Relaxed structures from a DFT study of these cases:
- interstitial O in Ni2Al3 (P-3m1)
- a neutral Al vacancy in Ni2Al3 (P-3m1); the lowest of the inequivalent Al sites
- O trapped at a vacancy of Al in Ni2Al3 (P-3m1); the lowest of the inequivalent Al sites
- a neutral Ni vacancy in Ni2Al3 (P-3m1)
- O trapped at a vacancy of Ni in Ni2Al3 (P-3m1)
- O migration by the interstitial mechanism in Ni2Al3 (P-3m1)

They can include metastable forms, forms that only their symmetry keeps from distorting, and reference structures, such as a clean host or a free molecule. Many lattices were held, and may come from another functional. Learned potentials proposed many of the starting structures, and made any amorphous part.

A supercell (54 Al, 36 Ni and 1 O atoms), relaxed in r2SCAN:
91
Lattice="-6.0015 3.465 -9.7319 -6.0015 -3.465 9.7319 0 6.93 9.7319" pbc="T T T"
Al -5.997 3.466 -4.866
Ni -7.998 2.319 -4.168
Ni -3.995 2.309 -4.151
Ni -5.992 5.769 -4.118
Al -10.017 1.158 -3.171
Al -5.992 1.159 -3.16
Al -8.004 4.608 -3.162
Al -1.983 1.167 -3.146
Al -3.998 4.613 -3.14
Al -6 8.092 -3.147
Al -8.005 2.316 -1.725
Al -4 2.306 -1.712
Al -6.016 5.767 -1.697
Ni -9.938 1.099 -0.773
Ni -2.012 1.13 -0.727
Ni -6.001 1.16 -0.726
Ni -8.027 4.604 -0.705
Ni -4.003 4.615 -0.717
Ni -6.011 8.067 -0.716
Al -6.006 3.464 -0.005
Ni -8.001 2.299 0.689
Ni -3.963 2.341 0.727
Ni -6.01 5.78 0.723
Al -2.098 1.106 1.681
Al -9.935 1.192 1.708
Al -6.004 1.15 1.695
Al -8.012 4.613 1.707
Al -4.072 4.663 1.696
Al -6.001 8.094 1.705
Ni -2.079 3.497 2.518
Al -11.955 2.33 3.23
Al -7.983 2.312 3.16
Al -4.094 2.297 3.179
Al -6.02 5.784 3.161
Ni -1.974 1.218 4.086
Ni -3.98 4.606 4.146
Ni -9.993 1.14 4.176
Ni -6.007 1.157 4.151
Ni -8.011 4.62 4.154
Ni -6.007 8.091 4.152
Al -3.993 0 4.85
Al -7.998 -0.003 4.879
Al -10.002 3.467 4.889
Al -6.01 3.47 4.873
Al -8.006 6.929 4.853
Al -4.01 6.932 4.873
Al -2.014 3.476 5.006
Ni -6 -1.152 5.579
Ni -8.003 2.304 5.583
Ni -4.013 2.3 5.591
Ni -10.007 5.771 5.57
Ni -6.006 5.773 5.582
Ni -2.006 5.794 5.596
Al -6.007 1.139 6.575
Al -7.997 4.608 6.573
Al -4.021 4.625 6.58
Al -8.01 2.31 8.026
Al -3.994 2.304 8.018
Al -9.991 5.74 8.007
Al -5.999 5.772 8.02
Al -2.022 5.751 8.015
Al -5.977 -1.147 8.073
Ni -5.995 1.21 8.977
Ni -8.005 4.611 9.019
Ni -4.006 4.609 9.021
Al -7.937 -0.042 9.667
Al -9.998 3.47 9.745
Al -2.014 3.461 9.739
Al -7.981 6.916 9.729
Al -4.019 6.925 9.71
Al -4.112 -0.098 9.804
Al -6.012 3.467 9.757
Ni -4.023 2.277 10.436
Ni -10.033 5.826 10.445
Ni -6.002 5.77 10.441
Ni -1.976 5.805 10.444
Ni -7.995 2.232 10.475
O -5.125 -0.782 11.365
Al -5.938 1.059 11.415
Al -8.021 4.63 11.438
Al -3.991 4.619 11.437
Al -4.021 2.308 12.88
Al -8.007 2.384 12.908
Al -10.016 5.792 12.886
Al -6.002 5.772 12.883
Al -1.995 5.767 12.883
Ni -6.058 1.145 13.875
Ni -8.009 4.628 13.884
Ni -3.996 4.614 13.876
Al -6.002 3.47 14.603
Al -5.994 3.482 19.323

A supercell (54 Al, 36 Ni and 1 O atoms), relaxed in r2SCAN:
91
Lattice="-6.0015 3.465 -9.7319 -6.0015 -3.465 9.7319 0 6.93 9.7319" pbc="T T T"
Al -6.04 3.447 -4.823
Ni -8.015 2.307 -4.153
Ni -4.003 2.3 -4.146
Ni -6.008 5.78 -4.133
Al -6.005 1.147 -3.154
Al -10.007 1.159 -3.168
Al -2 1.161 -3.152
Al -8.013 4.634 -3.151
Al -6.019 8.089 -3.151
Al -3.978 4.609 -3.095
Al -7.998 2.32 -1.728
Al -3.999 2.296 -1.704
Al -6.011 5.782 -1.706
Ni -9.994 1.151 -0.75
Ni -5.998 1.157 -0.718
Ni -1.993 1.153 -0.711
Ni -7.999 4.627 -0.717
Ni -3.995 4.618 -0.704
Ni -6.005 8.082 -0.716
Al -5.991 3.471 -0.009
Al -4 6.92 -0.007
Ni -7.984 2.338 0.682
Ni -3.992 2.308 0.715
Ni -6 5.775 0.718
Al -10.002 1.159 1.601
Al -5.969 1.149 1.7
Al -2.005 1.148 1.712
Al -8.01 4.612 1.712
Al -3.999 4.62 1.716
Al -5.998 8.096 1.712
O -8.974 0.561 3.008
Al -7.928 2.274 3.136
Al -3.995 2.314 3.159
Al -6.002 5.776 3.152
Ni -8.003 4.608 4.146
Ni -5.992 8.093 4.146
Ni -5.986 1.167 4.163
Ni -2.012 1.158 4.154
Ni -3.999 4.619 4.154
Ni -10.167 1.251 4.331
Al -8.022 0.013 4.808
Al -4.005 0 4.867
Al -10.005 3.509 4.908
Al -5.996 3.471 4.885
Al -2.004 3.467 4.891
Al -7.998 6.928 4.858
Al -4.003 6.924 4.885
Ni -6.012 -1.147 5.572
Ni -7.993 2.319 5.586
Ni -4.007 2.31 5.586
Ni -10.006 5.789 5.579
Ni -6 5.775 5.582
Ni -2.003 5.781 5.586
Al -6.006 1.154 6.581
Al -7.997 4.629 6.578
Al -3.994 4.617 6.582
Al -6 -1.155 8.019
Al -7.987 2.318 8.028
Al -4.001 2.316 8.023
Al -10.008 5.769 8.004
Al -5.993 5.771 8.02
Al -2.004 5.774 8.023
Ni -5.996 1.151 9.021
Ni -8.001 4.618 9.014
Ni -4.003 4.622 9.022
Al -7.994 -0.004 9.735
Al -3.992 0.006 9.715
Al -5.997 3.463 9.732
Al -2 3.466 9.73
Al -7.995 6.926 9.692
Al -3.996 6.929 9.731
Al 0 6.921 9.718
Ni -7.995 2.304 10.447
Ni -3.998 2.308 10.448
Ni -10.017 5.747 10.414
Ni -6.002 5.777 10.448
Ni -1.996 5.776 10.448
Ni -5.985 -1.163 10.461
Al -5.997 1.164 11.444
Al -7.981 4.596 11.433
Al -3.997 4.619 11.443
Al -6.047 -1.128 12.893
Al -8.002 2.304 12.891
Al -4.003 2.313 12.886
Al -9.934 5.73 12.869
Al -5.993 5.771 12.885
Al -2.002 5.777 12.886
Ni -6.009 1.165 13.886
Ni -8.004 4.602 13.895
Ni -3.997 4.619 13.877
Al -6.002 3.47 14.598

A supercell (54 Al, 36 Ni and 1 O atoms), relaxed in r2SCAN:
91
Lattice="-6.0015 3.465 -9.7319 -6.0015 -3.465 9.7319 0 6.93 9.7319" pbc="T T T"
Ni -5.973 3.364 -7.274
Al -6.077 3.494 -4.787
Ni -8.018 2.27 -4.13
Ni -4.001 2.304 -4.143
Ni -5.961 5.797 -4.115
Al -10.026 1.137 -3.161
Al -5.99 1.154 -3.151
Al -1.981 1.165 -3.155
Al -8.004 4.618 -3.217
Al -3.999 4.609 -3.151
Al -6.009 8.09 -3.151
Al -7.99 2.333 -1.719
Al -4 2.306 -1.705
Al -6.022 5.762 -1.704
Ni -9.923 1.125 -0.775
Ni -2.016 1.144 -0.76
Ni -5.985 1.16 -0.71
Ni -8.015 4.611 -0.705
Ni -4.001 4.613 -0.719
Ni -6.007 8.087 -0.719
Al -3.987 0.006 0.013
Al -5.993 3.457 0
Ni -7.995 2.294 0.692
Ni -6.003 5.773 0.721
Ni -3.916 2.335 0.762
Al -1.931 1.193 1.646
Al -5.994 1.155 1.701
Al -10.006 1.252 1.675
O -11.012 2.879 1.661
Al -8.011 4.613 1.706
Al -4.066 4.685 1.691
Al -5.976 7.993 1.691
Ni -2.072 3.536 2.457
Al -7.992 2.286 3.149
Al -4.079 2.331 3.188
Al -6.021 5.762 3.174
Al -8.021 9.159 3.188
Ni -10.066 1.098 4.14
Ni -5.974 1.152 4.147
Ni -3.964 4.597 4.147
Ni -6.001 8.126 4.148
Ni -8.021 4.607 4.152
Al -8.003 0.005 4.87
Al -3.972 0.015 4.946
Al -2.011 3.383 4.944
Al -10.01 3.459 4.859
Al -6.021 3.475 4.864
Al -8.002 6.906 4.865
Al -4.006 6.925 4.875
Ni -6.004 -1.158 5.576
Ni -8.017 2.301 5.566
Ni -4.042 2.315 5.602
Ni -10.017 5.764 5.566
Ni -5.998 5.775 5.586
Ni -2.004 5.775 5.588
Al -6.028 1.142 6.571
Al -8.008 4.615 6.569
Al -3.995 4.628 6.581
Al -8.016 2.317 8.015
Al -3.974 2.307 8.014
Al -10.003 5.758 8.015
Al -5.986 5.782 8.022
Al -2.002 5.775 8.027
Al -5.967 -1.136 8.074
Ni -5.987 1.236 8.957
Ni -8.005 4.617 9.011
Ni -3.987 4.63 9.022
Al -5.978 -3.389 9.639
Al -7.923 -0.02 9.638
Al -9.992 3.47 9.726
Al -6.003 3.482 9.748
Al -2.002 3.474 9.733
Al -7.986 6.918 9.748
Al -4.09 -0.053 9.785
Ni -4.01 2.322 10.424
Ni -5.989 5.781 10.436
Ni -7.988 2.249 10.461
Ni -10.046 5.815 10.461
Ni -1.935 5.834 10.494
Al -5.917 1.099 11.407
Al -7.991 4.625 11.426
Al -3.996 4.624 11.434
Al -6.01 -1.162 12.89
Al -4.016 2.329 12.881
Al -7.998 2.39 12.905
Al -9.929 5.736 12.905
Al -5.992 5.779 12.887
Ni -6.081 1.125 13.871
Ni -7.995 4.622 13.882
Ni -3.989 4.643 13.879
Al -5.997 3.459 14.601

A supercell (54 Al, 36 Ni and 1 O atoms), relaxed in r2SCAN:
91
Lattice="-6.0015 3.465 -9.7319 -6.0015 -3.465 9.7319 0 6.93 9.7319" pbc="T T T"
Al -6.023 3.45 -4.828
Ni -8.016 2.317 -4.156
Ni -4.005 2.291 -4.14
Ni -6.009 5.776 -4.129
Al -10.022 1.175 -3.159
Al -6.02 1.155 -3.152
Al -8.013 4.631 -3.158
Al -6.024 8.088 -3.152
Al -1.982 1.174 -3.148
Al -3.98 4.593 -3.114
Al -8.006 2.322 -1.718
Al -4.014 2.301 -1.705
Al -6.005 5.777 -1.708
Ni -9.975 1.121 -0.745
Ni -2.022 1.136 -0.721
Ni -6.011 1.161 -0.713
Ni -8.01 4.625 -0.724
Ni -3.999 4.617 -0.704
Ni -6.009 8.081 -0.716
Al -6.002 3.466 -0.001
Ni -3.982 2.312 0.71
Ni -8.049 2.369 0.712
Ni -5.995 5.78 0.715
Al -9.966 1.132 1.644
Al -2.064 1.121 1.702
Al -5.98 1.155 1.702
Al -3.997 4.615 1.711
Al -7.945 4.668 1.691
Al -6.007 8.1 1.705
Ni -9.97 3.482 2.47
O -8.954 0.406 3.05
Al -7.93 2.264 3.162
Al -4.012 2.32 3.159
Al -0.07 2.311 3.161
Al -5.987 5.787 3.16
Ni -1.998 1.162 4.13
Ni -8.028 4.613 4.136
Ni -5.994 1.172 4.161
Ni -3.997 4.618 4.157
Ni -5.985 8.095 4.151
Ni -10.151 1.304 4.271
Al -8.024 -0.005 4.779
Al -4.006 0.004 4.859
Al -6.002 3.474 4.878
Al -2 3.467 4.89
Al -7.993 6.934 4.866
Al -4.002 6.915 4.893
Al -9.991 3.512 5.013
Ni -6.01 -1.152 5.572
Ni -7.986 2.303 5.594
Ni -4.006 2.306 5.578
Ni -10.006 5.803 5.595
Ni -6.004 5.774 5.587
Ni -1.997 5.77 5.587
Al -6.006 1.131 6.578
Al -7.987 4.632 6.579
Al -3.998 4.604 6.579
Al -8.007 2.324 8.021
Al -4.002 2.309 8.018
Al -10.008 5.757 8.005
Al -5.999 5.772 8.022
Al -2.004 5.766 8.018
Al -6.005 -1.16 8.09
Ni -6.015 1.186 8.994
Ni -8.006 4.617 9.017
Ni -4.002 4.62 9.015
Al -6.007 -3.422 9.691
Al -7.957 -0.037 9.692
Al -4.076 -0.035 9.67
Al -9.998 3.46 9.73
Al -5.994 3.474 9.725
Al -2.006 3.468 9.725
Al -7.99 6.923 9.696
Al -4.016 6.923 9.733
Ni -7.989 2.272 10.445
Ni -10.045 5.768 10.414
Ni -6.007 5.777 10.446
Ni -1.988 5.791 10.44
Ni -4.003 2.258 10.458
Al -6.02 1.211 11.414
Al -7.975 4.575 11.429
Al -3.994 4.625 11.431
Al -8.006 2.296 12.895
Al -3.99 2.385 12.907
Al -9.937 5.673 12.866
Al -5.988 5.765 12.885
Al -2.002 5.763 12.888
Ni -5.966 1.129 13.852
Ni -8.003 4.572 13.905
Ni -3.993 4.621 13.878
Al -6.001 3.461 14.598

A supercell (54 Al, 36 Ni and 1 O atoms), relaxed in r2SCAN:
91
Lattice="-6.0015 3.465 -9.7319 -6.0015 -3.465 9.7319 0 6.93 9.7319" pbc="T T T"
Ni -6.001 3.474 -7.373
Al -6.028 3.321 -4.823
Ni -8.046 2.308 -4.134
Ni -3.961 2.307 -4.131
Ni -6.011 5.76 -4.138
Al -10.02 1.149 -3.165
Al -1.985 1.153 -3.154
Al -8 4.627 -3.154
Al -6.014 8.083 -3.161
Al -3.982 4.611 -3.107
Al -7.98 2.312 -1.732
Al -4.018 2.293 -1.713
Al -6.007 5.776 -1.707
Ni -9.982 1.157 -0.751
Ni -5.998 1.159 -0.722
Ni -2.01 1.158 -0.733
Ni -7.992 4.626 -0.715
Ni -4.003 4.62 -0.702
Ni -6.007 8.071 -0.742
Al -5.99 3.473 -0.005
Ni -7.983 2.341 0.677
Ni -3.989 2.312 0.709
Ni -6 5.788 0.74
Al -9.952 1.178 1.619
Al -5.954 1.147 1.696
Al -2.058 1.194 1.685
Al -8.028 4.605 1.707
Al -3.984 4.613 1.713
Al -6.016 8.04 1.678
O -8.863 0.616 3.033
Al -7.885 2.299 3.139
Al -9.899 -1.102 3.163
Al -3.991 2.319 3.168
Al -6.009 5.701 3.163
Ni -1.955 1.121 4.134
Ni -5.965 1.174 4.172
Ni -7.996 4.622 4.153
Ni -4.004 4.641 4.158
Ni -10.213 1.194 4.298
Al -7.999 0.028 4.812
Al -4.005 0.006 4.869
Al -10.002 3.488 4.89
Al -5.99 3.457 4.894
Al -2.003 3.46 4.881
Al -7.956 6.943 4.906
Al -4.044 6.946 4.933
Ni -6.008 -1.151 5.566
Ni -7.993 2.324 5.595
Ni -3.993 2.309 5.592
Ni -6 5.748 5.589
Ni -10.008 5.78 5.571
Ni -2 5.778 5.576
Al -6.002 8.071 6.512
Al -6.004 1.152 6.581
Al -8.009 4.623 6.584
Al -3.986 4.61 6.584
Al -5.998 -1.143 8.016
Al -7.999 2.315 8.032
Al -3.989 2.305 8.025
Al -10.002 5.765 8.007
Al -5.994 5.792 8.017
Al -2.01 5.767 8.014
Ni -5.994 1.149 9.015
Ni -8.008 4.626 9.024
Ni -4.001 4.624 9.021
Al -7.991 0.002 9.725
Al -3.995 0.005 9.722
Al -10 3.462 9.72
Al -6 3.464 9.734
Al -2.005 3.467 9.715
Al -7.994 6.927 9.692
Al -3.997 6.925 9.725
Ni -7.997 2.31 10.443
Ni -4 2.31 10.442
Ni -6.005 5.773 10.446
Ni -5.992 -1.197 10.463
Ni -10.069 5.768 10.451
Ni -1.96 5.792 10.467
Al -6 1.171 11.435
Al -7.987 4.597 11.437
Al -4.004 4.612 11.435
Al -6.036 -1.078 12.898
Al -8.005 2.306 12.891
Al -3.998 2.31 12.886
Al -5.988 5.765 12.886
Al -2.062 5.777 12.904
Ni -6.006 1.166 13.879
Ni -8.042 4.601 13.889
Ni -3.968 4.608 13.873
Al -6.005 3.475 14.59
Al -6.005 3.464 19.321

A supercell (53 Al, 36 Ni and 1 O atoms), relaxed in r2SCAN:
90
Lattice="-6.0015 3.465 -9.7319 -6.0015 -3.465 9.7319 0 6.93 9.7319" pbc="T T T"
Al -5.998 3.462 -4.879
Ni -7.994 2.308 -4.152
Ni -4.04 2.332 -4.155
Ni -5.997 5.767 -4.152
Al -9.969 1.167 -3.158
Al -6.001 1.158 -3.151
Al -8.002 4.619 -3.152
Al -4.004 4.616 -3.151
Al -5.996 8.048 -3.158
Al -7.99 2.311 -1.707
Al -4.008 2.313 -1.727
Al -5.998 5.762 -1.707
Ni -9.984 1.171 -0.706
Ni -6.011 1.156 -0.709
Ni -8.006 4.621 -0.714
Ni -4.008 4.627 -0.709
Ni -6.007 8.059 -0.706
Ni -2.172 1.253 -0.505
Al -8.01 -0.001 0.001
Al -6.006 3.467 0.019
Al -4.005 6.936 0
Al -4.044 -0.016 0.056
Al -2.009 3.509 0.057
Ni -8.013 2.311 0.719
Ni -4.016 2.318 0.735
Ni -6.009 5.782 0.72
Al -10.017 1.148 1.707
Al -6.018 1.169 1.719
Al -8.002 4.619 1.715
Al -4.022 4.626 1.719
Al -6.004 8.099 1.707
Al -1.972 1.138 1.78
Al -8.007 2.304 3.161
Al -4.018 2.319 3.161
Al -5.999 5.78 3.161
Ni -9.987 1.15 4.151
Ni -1.991 1.149 4.16
Ni -6.012 1.159 4.152
Ni -8.006 4.621 4.155
Ni -4.011 4.626 4.152
Ni -5.99 8.073 4.151
Al -3.981 0.01 4.829
Al -2 3.442 4.83
Al -9.999 3.462 4.868
Al -6.003 3.465 4.871
Al -7.998 6.927 4.868
Al -7.994 -0.048 4.966
Al -3.956 6.945 4.966
Ni -5.92 -1.11 5.521
Ni -2 5.68 5.521
Ni -8.001 2.301 5.581
Ni -4.002 2.309 5.584
Ni -10.007 5.776 5.582
Ni -5.994 5.777 5.581
Al -5.997 1.127 6.582
Al -7.997 4.616 6.576
Al -3.976 4.628 6.582
Al -6.069 -1.282 7.926
Al -1.925 5.894 7.926
Al -8.003 2.309 8.019
Al -4.013 2.316 8.016
Al -9.993 5.768 8.015
Al -6.002 5.775 8.019
Ni -6.016 1.132 9.007
Ni -7.999 4.617 9.013
Ni -3.989 4.642 9.006
Al -4.009 -0.001 9.719
Al -5.997 3.461 9.72
Al -2.004 3.47 9.719
Ni -5.995 -1.146 10.438
Ni -4 2.308 10.439
Ni -10.016 5.781 10.439
Ni -2.006 5.763 10.438
Ni -8.01 2.33 10.451
Ni -6.024 5.771 10.45
Al -5.998 1.167 11.439
Al -8.012 4.625 11.447
Al -4.011 4.609 11.439
Al -5.981 -1.143 12.891
Al -8.006 2.323 12.876
Al -4.007 2.312 12.889
Al -2.002 5.75 12.891
Al -9.99 5.767 12.894
Al -6.016 5.77 12.876
Ni -5.994 1.16 13.877
Ni -7.999 4.617 13.912
Ni -4.003 4.609 13.877
Al -6.034 3.483 14.681
O -6.943 4.007 17.688
Al -6.026 3.477 19.357

A supercell (53 Al, 36 Ni and 1 O atoms), relaxed in r2SCAN:
90
Lattice="-6.0015 3.465 -9.7319 -6.0015 -3.465 9.7319 0 6.93 9.7319" pbc="T T T"
Al -5.998 3.46 -9.69
Al -4.152 2.394 -6.58
Al -6.038 3.483 -4.85
Ni -8.015 2.307 -4.151
Ni -4.08 2.352 -4.171
Ni -6.008 5.783 -4.151
Ni -2.002 1.152 -3.208
Al -8.012 4.623 -3.16
Al -9.959 1.175 -3.128
Al -6.034 1.175 -3.143
Al -4.037 4.633 -3.143
Al -6 8.033 -3.128
Al -3.88 2.237 -1.769
Al -7.992 2.328 -1.698
Al -6.014 5.752 -1.698
Ni -10.01 1.151 -0.708
Ni -5.988 1.162 -0.715
Ni -8.002 4.617 -0.707
Ni -4.003 4.6 -0.715
Ni -6.005 8.089 -0.707
Ni -1.996 1.149 -0.639
Al -3.997 0 0.007
Al -5.989 3.455 0.014
Al -2.001 3.457 0.007
Al -4.01 6.915 -0.045
Ni -7.999 2.308 0.717
Ni -4.005 2.31 0.714
Ni -6 5.769 0.717
Al -6.016 1.089 1.724
Al -9.982 1.187 1.704
Al -2.005 1.155 1.735
Al -8.009 4.621 1.719
Al -3.953 4.661 1.724
Al -6.021 8.047 1.704
Al -4.038 2.328 3.147
Al -7.991 2.29 3.164
Al -5.981 5.771 3.164
Ni -2.007 1.156 4.149
Ni -7.999 4.615 4.143
Ni -9.971 1.13 4.157
Ni -6.062 1.079 4.151
Ni -3.968 4.706 4.151
Ni -5.966 8.065 4.157
Al -3.991 0.005 4.804
Al -2.003 3.449 4.806
Al -10.004 3.463 4.85
Al -5.992 3.456 4.847
Al -8.004 6.928 4.849
Al -8.005 -0.117 5.146
Al -3.905 6.986 5.146
Ni -5.903 -1.103 5.601
Ni -8.007 2.292 5.576
Ni -4.001 2.307 5.568
Ni -2 5.659 5.601
Ni -10.008 5.775 5.59
Ni -5.992 5.783 5.576
Al -8.001 4.616 6.543
Al -5.968 1.174 6.585
Al -4.003 4.577 6.585
Al -6.12 -1.235 7.975
Al -8.003 2.284 7.994
Al -3.992 2.302 8.029
Al -10.016 5.78 8.018
Al -5.982 5.785 7.994
Al -1.993 5.913 7.975
Ni -7.998 4.614 8.926
Ni -6.001 1.141 9.011
Ni -3.991 4.622 9.011
Al -4.01 -0.005 9.714
Al -5.991 3.456 9.687
Al -2.003 3.471 9.715
Al -7.996 6.941 9.687
Ni -5.996 -1.148 10.444
Ni -8.003 2.298 10.407
Ni -4.004 2.309 10.449
Ni -5.995 5.778 10.408
Ni -2.007 5.762 10.444
Ni -9.992 5.766 10.476
Al -8.028 4.632 11.218
Al -6.012 1.159 11.444
Al -4.013 4.622 11.444
Al -5.982 -1.151 12.891
Al -4.031 2.324 12.9
Al -7.892 2.466 12.913
O -7.5 4.323 12.877
Al -6.087 5.593 12.913
Al -1.996 5.752 12.891
Ni -6.008 1.207 13.906
Ni -4.052 4.595 13.906
Al -6.089 3.512 14.941

A supercell (54 Al, 35 Ni and 1 O atoms), relaxed in r2SCAN:
90
Lattice="-6.0015 3.465 -9.7319 -6.0015 -3.465 9.7319 0 6.93 9.7319" pbc="T T T"
Al -5.984 3.461 -4.994
Ni -5.996 5.754 -4.157
Ni -7.938 2.317 -4.144
Al -10.003 1.174 -3.152
O -4.001 1.485 -3.214
Al -8.004 4.617 -3.159
Al -6.003 8.081 -3.162
Al -7.982 2.307 -1.712
Al -6.037 5.781 -1.709
Al -4.001 2.27 -1.58
Ni -4.002 4.578 -0.773
Ni -10.004 1.157 -0.715
Ni -6.019 1.151 -0.691
Ni -1.984 1.151 -0.691
Ni -8.003 4.618 -0.715
Ni -6.007 8.084 -0.719
Al -11.994 -0.004 0.011
Al -8.012 -0.004 0.011
Al -4.002 -0.01 0.037
Al -6.012 3.46 0.015
Al -1.991 3.46 0.016
Ni -8.009 2.308 0.715
Ni -5.996 5.77 0.702
Ni -4.002 2.307 0.762
Al -10.004 1.139 1.721
Al -6.01 1.156 1.727
Al -1.994 1.156 1.727
Al -8.006 4.626 1.706
Al -4.002 4.623 1.7
Al -5.992 8.09 1.705
Al -7.999 2.335 3.147
Al -5.991 5.778 3.145
Al -4.002 2.329 3.175
Ni -7.991 4.63 4.147
Ni -6.058 8.066 4.119
Ni -10.003 1.174 4.159
Ni -5.994 1.17 4.153
Ni -2.01 1.17 4.153
Ni -4.002 4.654 4.159
Al -8.021 -0.005 4.738
Al -10.003 3.496 4.826
Al -4.002 -0.007 4.887
Al -6 3.476 4.876
Al -2.003 3.476 4.875
Al -8.016 6.927 4.875
Al -4.002 7.079 4.938
Ni -6.067 -1.148 5.588
Ni -8.008 2.289 5.574
Ni -4.002 2.313 5.59
Ni -10.003 5.781 5.579
Ni -5.988 5.802 5.567
Ni -2.015 5.802 5.567
Al -6.001 1.152 6.572
Al -10.003 1.324 6.57
Al -8.002 4.615 6.57
Al -4.002 4.63 6.574
Al -5.945 8.043 6.583
Al -2.056 8.043 6.582
Al -6.022 -1.157 8.02
Al -7.968 2.316 8.023
Al -4.002 2.313 8.019
Al -10.003 5.778 8.018
Al -6.007 5.769 8.025
Al -1.996 5.769 8.025
Ni -6.002 1.153 9.017
Ni -7.998 4.619 9.013
Ni -4.001 4.625 9.016
Al -4.002 -0.001 9.731
Al -10.003 3.455 9.708
Al -6.001 3.466 9.734
Al -2.002 3.467 9.733
Ni -5.996 -1.157 10.447
Ni -8.009 2.305 10.434
Ni -4.001 2.313 10.446
Ni -10.004 5.767 10.448
Ni -6.005 5.773 10.449
Ni -1.998 5.774 10.449
Al -5.998 1.161 11.438
Al -8.014 4.625 11.437
Al -4.001 4.612 11.44
Al -6.006 -1.13 12.879
Al -8.014 2.313 12.877
Al -4.001 2.314 12.885
Al -10.003 5.754 12.94
Al -5.976 5.778 12.882
Al -2.028 5.778 12.882
Ni -6.013 1.165 13.879
Ni -7.947 4.601 13.85
Ni -4.001 4.627 13.891
Al -5.987 3.462 14.606

A supercell (54 Al, 35 Ni and 1 O atoms), relaxed in r2SCAN:
90
Lattice="-6.0015 3.465 -9.7319 -6.0015 -3.465 9.7319 0 6.93 9.7319" pbc="T T T"
Al -5.994 3.464 -9.718
Al -5.982 3.462 -5.002
Ni -5.992 5.749 -4.152
Ni -7.926 2.316 -4.143
Al -5.836 1.138 -3.171
Al -2.167 1.138 -3.172
O -4.002 1.696 -3.159
Al -8.004 4.61 -3.156
Al -6.005 8.08 -3.158
Al -10.004 1.184 -3.147
Al -7.952 2.293 -1.72
Al -6.038 5.78 -1.704
Al -4.001 2.335 -1.505
Ni -10.004 1.158 -0.718
Ni -6.015 1.153 -0.68
Ni -1.989 1.154 -0.681
Ni -8.002 4.619 -0.715
Ni -4.002 4.608 -0.748
Ni -6.009 8.09 -0.718
Al -8.011 -0.001 0.014
Al -4.002 -0.005 0.036
Al -6.014 3.467 0.036
Al -1.989 3.467 0.037
Ni -8.011 2.311 0.715
Ni -6 5.776 0.706
Ni -4.002 2.309 0.793
Al -10.003 1.148 1.719
Al -6.013 1.152 1.733
Al -1.99 1.152 1.733
Al -8.021 4.624 1.703
Al -4.002 4.629 1.71
Al -5.99 8.091 1.707
Al -7.998 2.338 3.149
Al -6.023 5.757 3.137
Al -4.002 2.313 3.181
Ni -4.002 4.61 4.146
Ni -6.048 8.062 4.117
Ni -10.003 1.183 4.158
Ni -5.996 1.166 4.157
Ni -2.007 1.166 4.157
Ni -7.993 4.631 4.153
Al -8.023 -0.003 4.729
Al -4.002 6.953 4.71
Al -10.003 3.5 4.829
Al -4.001 -0.012 4.89
Al -6.005 3.472 4.887
Al -1.998 3.472 4.887
Al -8.009 6.931 4.897
Ni -6.079 -1.149 5.588
Ni -8.012 2.285 5.579
Ni -4.002 2.31 5.591
Ni -10.002 5.784 5.582
Ni -5.975 5.807 5.566
Ni -2.027 5.807 5.566
Al -6.001 1.145 6.576
Al -10.003 1.333 6.578
Al -7.999 4.615 6.574
Al -4.001 4.641 6.572
Al -6.053 -1.172 8.012
Al -7.966 2.315 8.028
Al -4.001 2.319 8.017
Al -10.003 5.783 8.018
Al -6.006 5.788 8.022
Al -1.997 5.788 8.021
Ni -6.002 1.154 9.016
Ni -7.996 4.624 9.014
Ni -4.001 4.629 9.015
Al -4.002 -0.003 9.707
Al -10.003 3.469 9.717
Al -5.999 3.47 9.732
Al -2.003 3.47 9.732
Ni -5.994 -1.155 10.446
Ni -8.005 2.311 10.438
Ni -4.001 2.314 10.445
Ni -10.004 5.774 10.449
Ni -6.004 5.774 10.451
Ni -1.999 5.775 10.45
Al -5.982 1.159 11.435
Al -8.016 4.625 11.439
Al -4.001 4.614 11.439
Al -6.007 -1.126 12.881
Al -7.982 2.292 12.869
Al -4.001 2.322 12.891
Al -10.003 5.772 12.942
Al -5.977 5.77 12.885
Al -2.026 5.77 12.885
Ni -7.956 4.596 13.849
Ni -6.011 1.166 13.884
Ni -4.001 4.625 13.896
Al -5.995 3.466 14.629
